Relaxed point defects in NbHf15Sn16Ni16 (I-43m)

Each is one defect in a periodic cell, named by the atoms that it adds and removes. Nearby atoms may have rearranged, and its site needn't be the most stable one. Unless it was free, the lattice is the bulk crystal's, which may come from another functional.

One interstitial O atom (Hf15NbNi16OSn16), relaxed in r2SCAN with the lattice free:
49
Lattice="6.0999 6.0456 -6.0969 6.0455 6.1 6.0969 6.0891 -6.0891 6.0425" pbc="T T T"
Hf 6.096 3.013 -3.06
Ni 7.603 4.55 -1.557
Ni 10.649 1.504 -1.535
Hf 9.127 3.027 -0.131
Sn 3.04 0.029 0.002
Nb 12.131 0.023 0.026
Hf 3.058 3.046 -0.001
Sn 6.091 3.012 -0.017
Hf 6.093 6.061 0.019
Sn 9.142 6.063 -0.017
Hf 9.107 9.096 -0.001
Sn 12.125 9.114 0.002
Ni 7.629 1.441 1.446
Ni 10.712 4.524 1.446
Ni 10.676 -1.54 1.465
Ni 13.694 1.477 1.465
Ni 4.581 4.567 1.539
Ni 7.587 7.573 1.539
Sn 9.427 2.726 2.725
Hf 6.099 -3.012 2.999
Hf 9.102 -0.12 3.015
Hf 3.041 0.012 3.037
Sn 6.075 0.025 3.008
Sn 12.165 -0.011 3.01
Sn 3.086 3.051 3.048
Hf 6.187 3.1 3.01
Hf 12.273 3.052 3.015
Hf 9.054 5.967 3.01
Sn 12.129 6.079 3.008
Hf 15.165 6.054 2.999
Sn 9.103 9.067 3.048
O 7.959 4.195 3.081
Ni 7.616 -1.541 4.527
Ni 10.64 1.513 4.547
Ni 13.695 4.538 4.527
Ni 4.562 1.532 4.562
Ni 10.622 7.592 4.562
Ni 7.361 4.793 4.818
Sn 6.098 -3.036 6.043
Hf 6.1 0.012 6.048
Hf 12.142 6.054 6.048
Sn 15.189 6.056 6.043
Sn 9.133 0.007 6.061
Sn 12.147 3.021 6.061
Hf 9.087 3.067 6.08
Ni 7.587 1.544 7.582
Ni 10.61 4.567 7.582
Sn 12.034 0.119 9.144
Sn 9.088 3.066 9.09
